Relaxed point defects in ZrO2 (P21/c)

Each is one defect in a periodic cell, named by the atoms that it adds and removes. Nearby atoms may have rearranged, and its site needn't be the most stable one. Unless it was free, the lattice is the bulk crystal's, which may come from another functional.

One interstitial K atom (KO48Zr24, atomic moments summing to 0.9 μB), loosely relaxed in r2SCAN:
73
Lattice="6.0163 -5.2254 -5.2712 6.0163 5.2254 -5.2712 3.4307 0 10.5131" pbc="T T T"
O 8.514 0.862 -7.102
Zr 10.257 -0.223 -6.857
Zr 7.354 -2.904 -6.421
O 9.11 -1.778 -6.174
O 11.515 -1.25 -5.276
O 10.809 1.232 -5.327
O 6.209 3.929 -5.213
O 6.315 -1.316 -5.106
O 8.007 1.858 -4.47
Zr 10.007 -2.407 -4.366
Zr 9.783 2.838 -4.127
Zr 6.93 0.302 -3.808
Zr 12.031 0.19 -3.73
O 8.87 -0.6 -3.645
K 7.674 -2.492 -3.06
O 5.338 1.353 -2.819
O 5.34 -3.868 -2.746
O 10.498 1.39 -2.722
O 10.998 -1.355 -2.579
O 5.799 3.848 -2.598
O 5.691 -1.304 -2.467
O 2.543 0.943 -2.025
O 7.663 0.837 -1.871
O 12.787 0.844 -1.816
O 7.556 -4.496 -1.709
Zr 4.182 -0.198 -1.566
Zr 9.416 -0.189 -1.58
Zr 14.527 -0.216 -1.579
Zr 6.516 2.385 -1.182
Zr 6.303 -2.847 -0.899
O 8.268 3.392 -0.869
O 3.036 -1.723 -0.834
O 8.159 -1.709 -0.798
O 4.98 1.252 -0.204
O 10.056 1.257 -0.139
O 10.543 -1.28 0.056
O 5.32 -1.273 0.161
O 2.274 1.347 0.477
O 12.361 1.748 0.795
O 7.219 1.75 0.794
O 7.173 -3.456 0.883
Zr 8.956 -2.374 1.068
Zr 8.947 2.817 1.073
Zr 0.866 0.094 1.476
Zr 6.042 0.223 1.52
Zr 11.185 0.206 1.482
O 12.931 -0.865 1.734
O 7.77 -0.867 1.794
O 7.778 4.373 1.757
O 2.585 -0.925 1.859
O 9.595 -3.886 2.48
O 4.422 1.348 2.476
O 9.616 1.337 2.471
O 4.949 -1.325 2.744
O 10.104 -1.349 2.7
O 10.1 3.889 2.697
O 6.793 0.856 3.413
Zr 3.332 -0.219 3.738
Zr 8.537 -0.237 3.699
Zr 5.605 -2.814 4.141
Zr 5.599 2.384 4.098
Zr 10.767 2.408 4.082
O 7.377 -1.759 4.415
O 7.34 3.461 4.368
O 9.192 -3.967 5.129
O 9.191 1.246 5.076
O 3.999 1.281 5.116
O 4.511 -1.276 5.344
O 6.354 1.725 5.979
Zr 8.061 2.806 6.297
Zr 8.053 -2.391 6.356
Zr 5.149 0.224 6.711
O 6.866 -0.885 7.01

One interstitial K atom (KO96Zr48, charge +1), relaxed in r2SCAN:
145
Lattice="-4.2926 10.4509 -5.2517 -4.2926 -10.4509 -5.2517 -6.8782 0 10.5326" pbc="T T T"
Zr -7.897 0.212 -8.842
O -8.851 -1.327 -7.733
O -6.899 -4.313 -7.085
O -6.95 0.854 -7.068
Zr -10.414 -0.222 -6.73
Zr -8.087 2.424 -6.368
Zr -8.086 -2.821 -6.347
O -6.349 3.494 -6.107
O -6.435 -1.68 -5.924
O -4.56 -9.19 -5.355
O -4.53 -3.929 -5.381
O -9.655 1.274 -5.387
O -4.527 1.265 -5.402
O -4.523 6.51 -5.369
O -9.212 -1.268 -5.149
O -7.32 1.758 -4.464
O -7.351 -3.498 -4.426
O -7.355 6.974 -4.425
Zr -5.632 -7.596 -4.172
Zr -10.752 -2.45 -4.187
Zr -5.589 2.836 -4.169
Zr -5.632 8.051 -4.157
Zr -5.609 -2.4 -4.126
Zr -8.459 0.218 -3.795
Zr -8.53 -5.012 -3.721
Zr -3.392 -4.978 -3.743
Zr -3.378 0.217 -3.74
Zr -8.529 5.436 -3.727
Zr -3.384 5.441 -3.742
O -11.913 -0.861 -3.525
O -6.788 4.355 -3.462
O -6.797 -6.087 -3.443
O -6.773 -0.871 -3.416
O -10.056 1.315 -2.82
O -4.948 1.346 -2.755
O -5.047 -9.09 -2.71
O -10.113 -3.896 -2.728
O -4.953 -3.888 -2.731
O -4.942 6.582 -2.749
O -9.547 -1.391 -2.578
O -4.459 -6.566 -2.537
O -4.457 -1.346 -2.508
O -9.626 3.865 -2.524
O -4.464 3.885 -2.524
O -7.776 -4.365 -1.792
O -2.633 -4.344 -1.805
Zr -11.036 -0.251 -1.76
O -12.894 0.911 -1.845
O -7.764 0.873 -1.838
O -2.624 0.874 -1.819
O -7.788 6.08 -1.808
Zr -6.038 -5.446 -1.528
Zr -6.042 -0.22 -1.517
Zr -6.037 5.013 -1.539
Zr -8.951 -2.857 -1.08
Zr -3.809 -2.826 -1.098
Zr -8.914 2.408 -1.128
Zr -3.812 2.392 -1.113
Zr -8.986 7.606 -1.105
O -12.298 -1.865 -0.942
O -7.228 -6.974 -0.828
O -7.236 -1.743 -0.807
O -2.063 -1.745 -0.82
O -7.199 3.499 -0.815
O -2.089 3.495 -0.826
O -7.24 8.663 -0.839
O -10.406 1.292 -0.213
O -10.524 -3.997 -0.088
O -5.383 -3.96 -0.108
O -5.379 1.271 -0.119
O -10.551 6.498 -0.107
O -5.375 6.499 -0.124
O -10.066 -6.518 0.129
O -4.892 -6.495 0.098
O -10.076 -1.271 0.095
O -4.905 -1.27 0.118
O -10.059 3.973 0.12
O -4.883 3.97 0.108
K -12.364 0.146 0.411
O -8.202 -8.717 0.804
O -8.211 -3.493 0.835
O -8.162 1.745 0.813
O -3.069 1.759 0.821
O -8.213 6.959 0.818
O -13.591 1.997 0.992
Zr -6.471 -7.628 1.072
Zr -11.618 -2.533 1.133
Zr -6.47 -2.405 1.105
Zr -6.451 2.841 1.104
Zr -11.664 2.954 1.15
Zr -9.372 -5.045 1.538
Zr -9.335 0.231 1.492
Zr -4.247 0.223 1.519
Zr -9.386 5.445 1.527
O -7.654 -6.116 1.817
O -7.654 -0.879 1.812
O -2.513 -0.848 1.793
O -7.655 4.348 1.806
O -12.772 4.482 1.809
O -13.045 -1.223 2.1
O -11.031 1.311 2.423
O -10.955 -3.916 2.531
O -5.821 -3.897 2.516
O -5.83 1.345 2.52
O -10.956 6.589 2.526
O -10.525 -1.356 2.721
O -5.343 -1.354 2.743
O -5.33 3.879 2.747
O -10.492 -6.57 2.759
O -10.501 3.875 2.754
O -10.474 9.125 2.758
O -8.668 0.86 3.431
O -8.66 6.043 3.442
O -8.641 -4.369 3.464
O -3.535 0.851 3.46
Zr -12.075 -5.435 3.748
Zr -6.901 -5.449 3.734
Zr -6.904 -0.217 3.735
Zr -6.922 4.985 3.731
Zr -12.092 -0.29 3.77
Zr -12.058 5.049 3.763
Zr -9.839 2.376 4.147
Zr -9.792 7.612 4.136
Zr -9.863 -8.012 4.178
Zr -9.811 -2.825 4.164
Zr -4.687 2.397 4.158
O -8.093 -1.733 4.44
O -8.102 3.461 4.441
O -8.099 -6.976 4.463
O -6.26 1.262 5.158
O -10.95 -6.445 5.36
O -10.92 -1.274 5.378
O -5.763 -1.267 5.374
O -10.91 3.963 5.378
O -10.887 9.201 5.411
O -9.033 6.881 6.017
O -9.089 -3.449 6.088
O -9.086 1.735 6.071
Zr -7.336 -2.384 6.369
Zr -7.361 2.826 6.368
Zr -5.115 0.238 6.784
O -8.516 -0.863 7.077
O -8.534 4.341 7.09
O -6.683 1.351 7.794
Zr -7.771 -0.218 9.002

Cr in place of one Zr atom (CrO48Zr23, charge +2), loosely relaxed in r2SCAN:
72
Lattice="6.0163 -5.2254 -5.2712 6.0163 5.2254 -5.2712 3.4307 0 10.5131" pbc="T T T"
O 8.616 0.929 -7.147
Zr 10.269 -0.31 -6.797
Zr 7.425 2.35 -6.423
O 9.029 -1.762 -5.982
O 10.913 1.288 -5.465
O 6.248 -1.196 -5.188
O 11.391 -1.283 -5.129
O 6.321 4.466 -4.775
O 8.122 1.739 -4.463
O 7.893 -3.763 -4.38
Zr 9.867 2.778 -4.214
Zr 9.899 -2.382 -4.142
Zr 4.698 2.846 -4.097
Zr 6.924 0.214 -3.754
Zr 12.087 0.227 -3.789
O 8.611 -0.979 -3.435
O 5.577 -4.05 -2.927
O 5.355 1.273 -2.765
O 10.484 1.312 -2.812
O 5.797 -1.418 -2.554
O 11.008 -1.36 -2.54
O 5.788 3.784 -2.43
O 12.808 0.936 -1.914
O 7.637 -4.469 -1.841
O 7.692 0.846 -1.842
O 2.524 0.913 -1.81
Zr 9.421 -0.228 -1.556
Zr 14.533 -0.097 -1.571
Zr 4.241 -0.227 -1.547
Zr 6.496 -2.832 -1.164
Zr 6.519 2.345 -1.103
O 8.23 -1.778 -0.866
O 8.227 3.479 -0.806
O 3.015 -1.664 -0.721
O 10.075 1.275 -0.154
O 4.893 1.26 -0.111
O 5.409 -1.294 0.085
O 10.554 -1.266 0.078
O 7.265 -3.529 0.719
O 12.442 1.68 0.733
O 7.242 1.718 0.813
Zr 8.958 -2.385 1.05
Zr 8.954 2.831 1.128
Zr 6.041 0.213 1.507
Zr 11.217 0.22 1.471
Cr 1.111 0.208 1.679
O 7.743 -0.912 1.824
O 7.782 4.358 1.819
O 12.888 -0.952 1.877
O 2.448 -0.86 1.883
O 9.668 -3.882 2.389
O 4.424 1.317 2.498
O 9.671 1.326 2.474
O 4.854 -1.346 2.713
O 10.089 -1.327 2.697
O 10.088 3.895 2.852
O 6.818 0.938 3.394
Zr 8.519 -0.179 3.711
Zr 3.431 -0.224 3.818
Zr 10.713 -2.796 4.025
Zr 5.611 -2.822 4.147
Zr 5.69 2.427 4.169
O 7.257 -1.608 4.479
O 7.469 3.562 4.524
O 9.052 -3.682 4.839
O 4.117 1.278 5.107
O 9.246 1.391 5.111
O 4.517 -1.278 5.419
O 6.436 1.733 6.069
Zr 8.136 -2.418 6.278
Zr 5.241 0.213 6.786
O 6.889 -0.951 7.123

Cr in place of one Zr atom (CrO48Zr23, charge -2, atomic moments summing to 3.5 μB), loosely relaxed in r2SCAN:
72
Lattice="6.0163 -5.2254 -5.2712 6.0163 5.2254 -5.2712 3.4307 0 10.5131" pbc="T T T"
O 8.519 0.877 -7.078
Zr 10.288 -0.221 -6.82
Zr 7.331 2.431 -6.36
Zr 7.355 -2.875 -6.336
O 9.08 -1.729 -6.103
O 10.931 1.265 -5.394
O 11.411 -1.269 -5.15
O 6.254 -1.24 -5.152
O 6.236 3.973 -5.19
O 8.064 -3.434 -4.465
O 8.091 1.757 -4.449
Zr 9.759 -2.423 -4.192
Zr 9.828 2.857 -4.169
Zr 6.914 0.23 -3.75
Zr 12.056 0.211 -3.75
O 8.655 -0.841 -3.459
O 5.35 -3.914 -2.759
O 5.341 1.318 -2.769
O 10.481 1.353 -2.762
O 5.853 -1.364 -2.531
O 10.968 -1.336 -2.514
O 5.78 3.82 -2.489
O 7.717 -4.337 -1.775
O 2.538 0.859 -1.837
O 7.662 0.87 -1.817
O 12.803 0.869 -1.839
Zr 4.262 -0.239 -1.552
Zr 9.397 -0.219 -1.538
Zr 14.587 -0.194 -1.532
Zr 6.495 -2.871 -1.139
Zr 6.465 2.397 -1.112
O 3.078 -1.749 -0.829
O 8.225 -1.739 -0.827
O 8.216 3.482 -0.829
O 4.905 1.259 -0.133
O 10.06 1.271 -0.128
O 5.406 -1.267 0.096
O 10.546 -1.262 0.114
O 7.235 -3.484 0.822
O 7.239 1.74 0.813
O 12.387 1.74 0.8
Zr 8.978 -2.403 1.089
Zr 8.966 2.847 1.086
Zr 6.055 0.222 1.512
Zr 11.206 0.227 1.529
Cr 0.99 0.128 1.736
O 2.671 -0.877 1.817
O 7.791 -0.873 1.798
O 12.919 -0.878 1.794
O 7.782 4.35 1.807
O 9.668 -3.906 2.449
O 4.498 1.341 2.498
O 9.622 1.357 2.5
O 10.1 -1.354 2.74
O 5.002 -1.347 2.735
O 10.135 3.884 2.705
O 6.823 0.892 3.424
Zr 3.387 -0.222 3.71
Zr 8.542 -0.227 3.728
Zr 5.636 2.403 4.145
Zr 5.635 -2.833 4.152
O 7.324 -1.7 4.44
O 7.334 3.522 4.438
O 9.075 -3.831 4.976
O 4.072 1.278 5.124
O 9.198 1.278 5.122
O 4.526 -1.265 5.36
O 6.411 1.737 6.049
Zr 8.172 -2.462 6.343
Zr 8.148 2.883 6.34
Zr 5.236 0.218 6.757
O 6.95 -0.903 7.056

Cr in place of one Zr atom (CrO96Zr47, atomic moments summing to 1.8 μB), relaxed in r2SCAN:
144
Lattice="-4.2926 10.4509 -5.2517 -4.2926 -10.4509 -5.2517 -6.8782 0 10.5326" pbc="T T T"
Cr -7.492 0.214 -8.757
O -9.117 1.253 -8.064
O -8.698 -1.313 -7.758
O -6.917 -4.336 -7.067
O -6.874 0.879 -7.084
Zr -10.317 -0.225 -6.794
Zr -8.102 -2.824 -6.35
Zr -8.105 2.391 -6.37
O -6.378 3.483 -6.061
O -6.367 -1.734 -6.047
O -4.667 -9.04 -5.534
O -4.536 -3.959 -5.364
O -9.677 1.278 -5.393
O -4.529 1.265 -5.359
O -4.523 6.52 -5.363
O -9.198 -1.265 -5.131
O -7.343 1.719 -4.454
O -7.351 -3.487 -4.423
O -7.332 6.975 -4.425
Zr -5.592 -7.674 -4.169
Zr -5.558 8.13 -4.153
Zr -10.773 -2.398 -4.143
Zr -5.623 -2.4 -4.131
Zr -5.628 2.835 -4.141
Zr -8.524 -5.02 -3.716
Zr -3.399 -5.015 -3.724
Zr -8.536 0.218 -3.723
Zr -3.381 0.218 -3.708
Zr -8.531 5.465 -3.72
Zr -3.395 5.451 -3.721
O -6.805 -6.117 -3.429
O -11.963 -0.886 -3.418
O -6.81 -0.876 -3.427
O -6.815 4.347 -3.43
O -10.116 -3.886 -2.724
O -4.957 -3.892 -2.73
O -10.114 1.339 -2.738
O -4.976 1.349 -2.735
O -4.957 6.598 -2.733
O -4.496 -6.604 -2.506
O -9.632 -1.347 -2.497
O -4.484 -1.349 -2.497
O -9.647 3.878 -2.483
O -4.484 3.892 -2.503
O -7.788 -4.355 -1.793
O -2.631 -4.359 -1.806
O -12.944 0.871 -1.792
O -7.792 0.875 -1.799
O -2.656 0.872 -1.812
O -7.787 6.101 -1.798
Zr -6.057 -5.45 -1.52
Zr -11.214 -0.22 -1.509
Zr -6.055 -0.22 -1.509
Zr -6.056 5.015 -1.513
Zr -8.973 -2.835 -1.087
Zr -3.795 -2.828 -1.075
Zr -8.979 2.392 -1.084
Zr -3.822 2.397 -1.092
Zr -8.973 7.614 -1.087
O -7.249 -6.95 -0.788
O -12.393 -1.732 -0.772
O -7.246 -1.742 -0.797
O -2.069 -1.725 -0.808
O -7.255 3.493 -0.798
O -2.128 3.53 -0.796
O -7.234 8.717 -0.808
O -5.387 -3.954 -0.101
O -10.565 -3.947 -0.087
O -10.569 1.262 -0.091
O -5.401 1.27 -0.102
O -10.55 6.478 -0.094
O -5.384 6.495 -0.105
O -10.072 -6.488 0.13
O -4.905 -6.494 0.125
O -10.071 -1.274 0.14
O -4.914 -1.269 0.131
O -4.928 3.956 0.128
O -10.101 3.935 0.157
O -8.208 -8.724 0.817
O -13.375 -3.48 0.85
O -8.221 -3.501 0.837
O -8.228 1.734 0.834
O -3.065 1.733 0.82
O -8.218 6.961 0.828
O -13.509 1.566 0.92
Zr -6.482 -7.619 1.111
Zr -11.652 -2.414 1.117
Zr -6.485 -2.404 1.119
Zr -6.492 2.833 1.118
Zr -11.67 2.81 1.152
Zr -9.406 -5.018 1.549
Zr -9.406 0.213 1.538
Zr -4.245 0.218 1.535
Zr -9.413 5.45 1.549
O -7.682 -0.884 1.829
O -2.512 -0.88 1.83
O -7.686 4.351 1.832
O -7.692 -6.132 1.86
O -12.945 -0.893 1.885
O -12.86 4.302 1.863
O -10.975 -3.89 2.534
O -5.834 -3.89 2.534
O -10.997 1.321 2.532
O -5.822 1.335 2.521
O -10.992 6.566 2.538
O -10.515 -6.59 2.764
O -10.545 -1.355 2.753
O -5.348 -1.347 2.758
O -10.516 3.867 2.764
O -5.353 3.877 2.754
O -10.493 9.105 2.76
O -3.461 0.898 3.431
O -8.663 -4.379 3.48
O -8.666 0.861 3.463
O -8.661 6.115 3.465
Zr -6.923 -0.225 3.745
Zr -6.928 5.016 3.739
Zr -12.083 -5.452 3.762
Zr -6.94 -5.479 3.771
Zr -12.036 -0.233 3.797
Zr -12.073 5.014 3.768
Zr -9.894 -8.1 4.158
Zr -9.839 -2.848 4.181
Zr -9.836 2.392 4.177
Zr -4.674 2.39 4.155
Zr -9.848 7.658 4.187
O -8.11 3.486 4.449
O -8.148 -7.009 4.527
O -8.113 -1.751 4.455
O -6.249 1.268 5.134
O -10.925 -6.489 5.399
O -10.912 -1.279 5.407
O -5.783 -1.276 5.382
O -10.933 3.964 5.396
O -10.907 9.29 5.409
O -9.08 -3.508 6.093
O -9.084 1.742 6.09
Zr -7.357 -2.392 6.385
Zr -7.353 2.833 6.367
Zr -5.103 0.212 6.78
O -8.536 -0.878 7.09
O -8.541 4.353 7.086
O -6.669 1.328 7.732
Zr -7.762 -0.189 9.03

Cr in place of one Zr atom (CrO96Zr47, charge -1, atomic moments summing to 2.7 μB), relaxed in r2SCAN:
144
Lattice="-4.2926 10.4509 -5.2517 -4.2926 -10.4509 -5.2517 -6.8782 0 10.5326" pbc="T T T"
Cr -7.575 0.136 -8.744
O -9.209 1.31 -8.02
O -8.707 -1.322 -7.762
O -6.923 -4.339 -7.067
O -6.911 0.855 -7.066
Zr -10.318 -0.208 -6.796
Zr -8.101 -2.823 -6.352
Zr -8.11 2.382 -6.385
O -6.369 -1.74 -6.05
O -6.374 3.48 -6.077
O -4.677 -9.049 -5.512
O -4.536 -3.948 -5.365
O -9.684 1.278 -5.372
O -4.531 1.273 -5.369
O -4.529 6.513 -5.369
O -9.199 -1.262 -5.134
O -7.354 -3.481 -4.424
O -7.356 1.732 -4.449
O -7.341 6.976 -4.43
Zr -5.589 -7.666 -4.157
Zr -5.632 2.833 -4.153
Zr -5.573 8.118 -4.159
Zr -10.777 -2.396 -4.148
Zr -5.623 -2.39 -4.139
Zr -8.527 -5.011 -3.717
Zr -3.396 -5.003 -3.728
Zr -8.545 0.225 -3.721
Zr -3.386 0.224 -3.722
Zr -8.535 5.463 -3.727
Zr -3.389 5.457 -3.727
O -6.807 -6.104 -3.432
O -11.957 -0.879 -3.433
O -6.814 -0.868 -3.433
O -6.812 4.356 -3.44
O -10.117 -3.882 -2.729
O -4.961 -3.88 -2.733
O -10.118 1.35 -2.732
O -4.979 1.35 -2.743
O -4.958 6.593 -2.736
O -4.478 -6.572 -2.507
O -9.634 -1.346 -2.499
O -4.486 -1.34 -2.5
O -9.639 3.885 -2.492
O -4.489 3.893 -2.51
O -7.787 -4.352 -1.796
O -2.632 -4.349 -1.804
O -12.937 0.866 -1.808
O -7.795 0.88 -1.799
O -2.663 0.876 -1.815
O -7.788 6.1 -1.803
Zr -6.053 -5.446 -1.524
Zr -11.216 -0.221 -1.508
Zr -6.062 -0.214 -1.515
Zr -6.056 5.014 -1.519
Zr -8.978 -2.833 -1.085
Zr -3.803 -2.825 -1.083
Zr -8.985 2.401 -1.08
Zr -3.82 2.403 -1.096
Zr -8.971 7.617 -1.086
O -7.244 -6.956 -0.802
O -12.383 -1.748 -0.798
O -7.245 -1.739 -0.803
O -2.085 -1.719 -0.809
O -7.252 3.497 -0.804
O -2.13 3.531 -0.806
O -7.232 8.712 -0.815
O -10.55 -3.96 -0.097
O -5.389 -3.951 -0.105
O -10.554 1.261 -0.096
O -5.404 1.273 -0.11
O -10.552 6.488 -0.096
O -5.385 6.496 -0.112
O -10.068 -6.491 0.132
O -4.907 -6.489 0.118
O -10.063 -1.268 0.137
O -4.916 -1.263 0.126
O -10.095 3.941 0.144
O -4.926 3.964 0.126
O -8.209 -8.709 0.818
O -13.38 -3.477 0.842
O -8.221 -3.492 0.836
O -8.22 1.739 0.83
O -3.081 1.745 0.823
O -8.22 6.957 0.829
O -13.454 1.656 0.877
Zr -6.482 -7.609 1.11
Zr -11.656 -2.381 1.13
Zr -6.489 -2.396 1.116
Zr -11.732 2.777 1.131
Zr -6.492 2.838 1.112
Zr -9.405 0.22 1.541
Zr -4.247 0.226 1.533
Zr -9.427 5.438 1.546
Zr -9.415 -5.012 1.551
O -7.68 -6.106 1.84
O -7.671 -0.872 1.823
O -2.518 -0.875 1.826
O -12.842 4.352 1.843
O -7.686 4.352 1.827
O -12.822 -0.881 1.857
O -10.98 -3.88 2.538
O -5.828 -3.882 2.526
O -10.976 1.331 2.54
O -5.823 1.346 2.518
O -10.99 6.577 2.535
O -10.513 -6.581 2.769
O -10.486 -1.347 2.768
O -5.344 -1.345 2.754
O -10.519 3.874 2.77
O -5.351 3.884 2.753
O -10.492 9.112 2.755
O -3.484 0.883 3.446
O -8.656 -4.363 3.473
O -8.649 0.876 3.462
O -8.666 6.106 3.466
Zr -6.918 -0.219 3.741
Zr -6.93 5.016 3.743
Zr -12.077 -5.451 3.762
Zr -6.931 -5.466 3.764
Zr -12.055 -0.231 3.758
Zr -12.072 5.012 3.758
Zr -9.87 -8.112 4.207
Zr -9.835 -2.836 4.177
Zr -9.838 2.399 4.173
Zr -4.678 2.396 4.157
Zr -9.847 7.657 4.184
O -8.132 -6.982 4.486
O -8.102 -1.741 4.453
O -8.106 3.488 4.453
O -6.249 1.27 5.137
O -10.932 -6.472 5.399
O -10.92 -1.271 5.4
O -5.775 -1.271 5.38
O -10.934 3.966 5.397
O -10.922 9.267 5.408
O -9.083 -3.484 6.096
O -9.083 1.746 6.093
Zr -7.354 -2.383 6.381
Zr -7.346 2.833 6.375
Zr -5.1 0.22 6.78
O -8.536 -0.867 7.084
O -8.537 4.354 7.084
O -6.669 1.328 7.744
Zr -7.764 -0.184 9.03

Cr in place of one Zr atom (CrO96Zr47, charge +1, atomic moments summing to 0.9 μB), relaxed in r2SCAN:
144
Lattice="-4.2926 10.4509 -5.2517 -4.2926 -10.4509 -5.2517 -6.8782 0 10.5326" pbc="T T T"
Cr -7.466 0.198 -8.789
O -9.105 1.24 -8.106
O -8.744 -1.353 -7.698
O -6.913 -4.321 -7.074
O -6.963 0.755 -7.09
Zr -10.326 -0.232 -6.777
Zr -8.124 2.393 -6.371
Zr -8.104 -2.835 -6.325
O -6.371 3.442 -6.085
O -6.363 -1.741 -6.026
O -4.667 -8.96 -5.59
O -4.529 -3.955 -5.353
O -9.679 1.28 -5.398
O -4.536 1.258 -5.359
O -4.507 6.556 -5.355
O -9.201 -1.265 -5.103
O -7.339 1.706 -4.47
O -7.343 -3.494 -4.407
O -7.32 6.982 -4.41
Zr -5.599 -7.66 -4.176
Zr -10.768 -2.392 -4.126
Zr -5.617 -2.407 -4.112
Zr -5.635 2.829 -4.138
Zr -5.565 8.132 -4.099
Zr -8.524 -5.02 -3.708
Zr -3.392 -5.018 -3.715
Zr -8.529 0.213 -3.716
Zr -3.379 0.22 -3.705
Zr -8.53 5.466 -3.714
Zr -3.399 5.451 -3.716
O -6.807 -6.119 -3.415
O -11.974 -0.893 -3.39
O -6.801 -0.881 -3.414
O -6.819 4.343 -3.434
O -10.11 -3.884 -2.714
O -4.936 -3.894 -2.717
O -10.109 1.337 -2.738
O -4.972 1.346 -2.734
O -4.959 6.575 -2.722
O -4.495 -6.608 -2.507
O -9.634 -1.343 -2.483
O -4.462 -1.348 -2.481
O -9.646 3.879 -2.484
O -4.487 3.891 -2.504
O -7.782 -4.351 -1.784
O -2.611 -4.355 -1.796
O -12.951 0.897 -1.774
O -7.781 0.876 -1.798
O -2.647 0.895 -1.822
O -7.787 6.104 -1.793
Zr -6.054 -5.447 -1.514
Zr -11.218 -0.21 -1.504
Zr -6.044 -0.221 -1.503
Zr -6.056 5.014 -1.508
Zr -8.96 -2.827 -1.083
Zr -3.77 -2.819 -1.058
Zr -8.964 2.385 -1.095
Zr -3.826 2.408 -1.088
Zr -8.974 7.618 -1.081
O -7.251 -6.942 -0.773
O -7.237 -1.735 -0.787
O -2.006 -1.716 -0.772
O -7.254 3.491 -0.799
O -2.145 3.564 -0.78
O -7.246 8.731 -0.782
O -12.398 -1.709 -0.743
O -12.442 3.442 -0.687
O -10.558 -3.941 -0.085
O -5.366 -3.949 -0.097
O -10.573 1.276 -0.086
O -5.398 1.276 -0.1
O -10.547 6.482 -0.089
O -5.386 6.495 -0.094
O -10.073 -6.481 0.127
O -4.896 -6.499 0.122
O -10.069 -1.267 0.146
O -4.9 -1.267 0.14
O -4.928 3.957 0.133
O -10.08 3.948 0.156
O -8.206 -8.732 0.822
O -13.359 -3.489 0.847
O -8.212 -3.498 0.842
O -8.237 1.74 0.838
O -3.05 1.72 0.807
O -8.214 6.97 0.834
O -13.572 1.433 0.933
Zr -6.48 -7.62 1.113
Zr -11.632 -2.429 1.116
Zr -6.478 -2.397 1.125
Zr -6.492 2.832 1.119
Zr -11.583 2.856 1.149
Zr -9.395 -5.009 1.545
Zr -9.407 0.213 1.541
Zr -4.248 0.228 1.542
Zr -9.394 5.467 1.546
O -7.688 -0.882 1.839
O -7.677 4.359 1.834
O -7.698 -6.144 1.875
O -12.96 -0.92 1.909
O -2.535 -0.892 1.858
O -12.867 4.255 1.882
O -10.964 -3.892 2.54
O -5.837 -3.891 2.537
O -11.04 1.327 2.53
O -5.828 1.339 2.523
O -10.98 6.559 2.543
O -10.522 -6.572 2.747
O -10.554 -1.354 2.762
O -5.355 -1.342 2.774
O -10.494 3.878 2.759
O -5.348 3.878 2.757
O -10.507 9.116 2.837
O -3.455 0.914 3.427
O -8.657 -4.378 3.482
O -8.685 0.861 3.462
O -8.64 6.136 3.461
Zr -6.908 5.012 3.739
Zr -6.935 -5.469 3.767
Zr -12.095 -5.434 3.768
Zr -12.026 -0.257 3.822
Zr -6.928 -0.222 3.754
Zr -12.07 5.013 3.775
Zr -9.911 -8.041 4.093
Zr -9.829 -2.852 4.192
Zr -9.842 2.391 4.18
Zr -4.671 2.39 4.158
Zr -9.811 7.63 4.188
O -8.118 3.497 4.445
O -8.116 -1.743 4.476
O -6.249 1.27 5.129
O -10.911 -6.475 5.393
O -10.905 -1.285 5.419
O -5.79 -1.277 5.412
O -10.947 3.974 5.392
O -10.875 9.458 5.603
O -9.064 -3.521 6.103
O -9.088 1.743 6.079
Zr -7.362 2.84 6.349
Zr -7.359 -2.385 6.411
Zr -5.101 0.213 6.789
O -8.529 -0.868 7.112
O -8.549 4.347 7.095
O -6.665 1.34 7.708
Zr -7.77 -0.146 9.05
